Relaxed structures: Ge/Ge0.9375Sn0.0625 on Si0.1875Ge0.8125(110)

Each layer is strained to the substrate's lattice, and an alloy is one quasirandom cell.

Bulk Ge0.9375Sn0.0625, strained in its (110) plane (30 Ge and 2 Sn atoms), relaxed in r2SCAN+rVV10:
32
Lattice="7.9323 0 0 0 11.218 0 0 0 8.1448" pbc="T T T"
Ge 0.003 0.009 1.019
Ge 3.964 0.032 1.037
Ge 1.998 4.17 1.033
Ge 5.93 4.172 1.034
Ge 3.946 5.597 1.018
Ge 2 9.829 1.031
Ge 5.933 9.827 1.04
Ge 0.013 5.519 1.103
Ge 0.017 1.415 3.041
Ge 3.951 1.413 3.041
Ge 2 2.814 3.039
Ge 0.019 6.973 3.034
Ge 3.951 6.977 3.037
Ge 5.951 8.343 2.967
Ge 5.933 2.791 3.054
Ge 1.988 8.424 3.051
Ge 7.93 5.545 5
Ge 0.086 0.086 5.092
Ge 3.888 0.11 5.078
Ge 1.998 4.177 5.073
Ge 5.932 4.174 5.073
Ge 3.966 5.621 5.089
Ge 2.003 9.839 5.073
Sn 5.939 9.818 5.077
Ge 0.017 1.415 7.142
Ge 3.951 1.419 7.143
Ge 1.983 2.838 7.141
Ge 5.951 2.814 7.126
Sn 0.015 6.974 7.139
Ge 3.942 6.985 7.143
Ge 2.064 8.506 7.123
Ge 5.858 8.425 7.224

A superlattice of the two layers (124 Ge and 4 Sn atoms), relaxed in r2SCAN:
128
Lattice="7.9323 0 0 0 11.218 0 0 0 32.3262" pbc="T T T"
Ge 0 0.014 0.971
Ge 3.962 0.054 1.007
Ge 1.998 4.169 1.046
Ge 5.927 4.174 1.001
Ge 3.951 5.607 1.002
Ge 2.001 9.842 0.993
Ge 5.927 9.845 1.045
Ge 0.004 5.525 1.125
Ge 3.967 1.386 3.046
Ge 7.925 1.387 3.002
Ge 1.989 2.779 3.04
Ge 5.937 2.796 3.017
Ge 3.966 7.01 3.004
Ge 7.927 7.009 3.047
Ge 1.982 8.42 2.994
Ge 5.946 8.427 3.031
Ge 1.978 4.202 5.024
Ge 5.95 4.204 5.017
Ge 3.963 5.613 5.014
Ge 7.931 5.619 5.048
Ge 1.977 9.8 5.016
Ge 5.951 9.799 5.043
Ge 3.966 11.199 5.036
Ge 7.928 11.215 5.015
Ge -0.001 1.394 7.023
Ge 3.964 1.392 7.03
Ge 1.983 2.805 7.028
Ge 5.947 2.805 7.024
Ge 3.964 7 7.027
Ge 1.98 8.411 7.029
Ge 5.949 8.407 7.041
Ge 0 7 7.051
Ge 3.966 0.001 9.038
Ge 7.931 0.001 9.033
Ge 1.983 4.194 9.036
Ge 5.948 4.195 9.036
Ge 0.001 5.602 9.045
Ge 3.964 5.606 9.034
Ge 1.983 9.808 9.035
Ge 5.948 9.808 9.036
Ge 0.001 1.394 11.042
Ge 3.966 1.393 11.043
Ge 1.984 2.803 11.041
Ge 5.948 2.803 11.044
Ge 0.001 6.999 11.041
Ge 3.965 6.999 11.042
Ge 1.983 8.413 11.043
Ge 5.95 8.408 11.033
Ge 7.931 -0.001 13.049
Ge 1.985 4.192 13.048
Ge 0.002 5.603 13.041
Ge 5.95 9.808 13.027
Ge 3.969 11.216 13.046
Ge 5.95 4.194 13.054
Ge 3.966 5.607 13.053
Ge 1.984 9.808 13.051
Ge 1.986 2.784 15.046
Ge 7.931 7.008 15.032
Ge 5.952 8.421 15.026
Ge 3.973 1.381 15.059
Ge 7.929 1.383 15.066
Ge 5.95 2.802 15.066
Ge 3.97 7.008 15.057
Ge 1.983 8.415 15.06
Ge 1.982 4.199 17.027
Ge 0.012 5.606 17.019
Ge 5.955 9.797 17.035
Ge 0.003 0 17.087
Ge 5.953 4.204 17.071
Ge 3.958 5.601 17.055
Ge 1.981 9.799 17.078
Ge 3.967 11.202 17.066
Ge 3.949 1.423 19.04
Ge 1.993 2.841 19.045
Ge 0.024 6.972 19.028
Ge 5.952 8.332 18.976
Ge 0.021 1.426 19.084
Ge 5.942 2.804 19.079
Ge 3.948 6.973 19.075
Ge 1.987 8.422 19.102
Ge 7.93 5.538 20.995
Ge 0.088 0.092 21.125
Ge 3.889 0.132 21.09
Ge 2.002 4.178 21.096
Ge 5.931 4.172 21.103
Ge 3.968 5.622 21.124
Sn 5.936 9.826 21.081
Ge 2.009 9.851 21.106
Sn 0.015 6.98 23.136
Ge 2.067 8.513 23.147
Ge 0.017 1.419 23.172
Ge 3.954 1.425 23.163
Ge 1.983 2.841 23.164
Ge 5.953 2.819 23.155
Ge 3.945 6.992 23.169
Ge 5.858 8.436 23.238
Ge 0.005 0.013 25.188
Ge 3.964 0.037 25.198
Ge 1.998 4.177 25.2
Ge 5.933 4.183 25.2
Ge 3.948 5.605 25.186
Ge 2 9.833 25.198
Ge 5.935 9.833 25.206
Ge 0.016 5.532 25.259
Ge 5.95 8.355 27.14
Ge 0.015 1.42 27.206
Ge 3.952 1.417 27.205
Ge 1.999 2.819 27.207
Ge 5.933 2.798 27.215
Ge 0.019 6.984 27.197
Ge 3.952 6.986 27.201
Ge 1.989 8.431 27.215
Ge 3.889 0.115 29.244
Ge 1.997 4.19 29.237
Ge 5.933 4.184 29.23
Ge 3.967 5.629 29.248
Ge 7.929 5.557 29.167
Ge 2.004 9.843 29.232
Ge 0.086 0.09 29.253
Sn 5.939 9.816 29.267
Ge 0.019 1.43 31.291
Ge 3.946 1.437 31.299
Ge 5.951 2.823 31.276
Ge 1.979 2.862 31.309
Sn 0.019 6.971 31.325
Ge 3.938 6.983 31.304
Ge 2.065 8.51 31.278
Ge 5.856 8.418 31.422
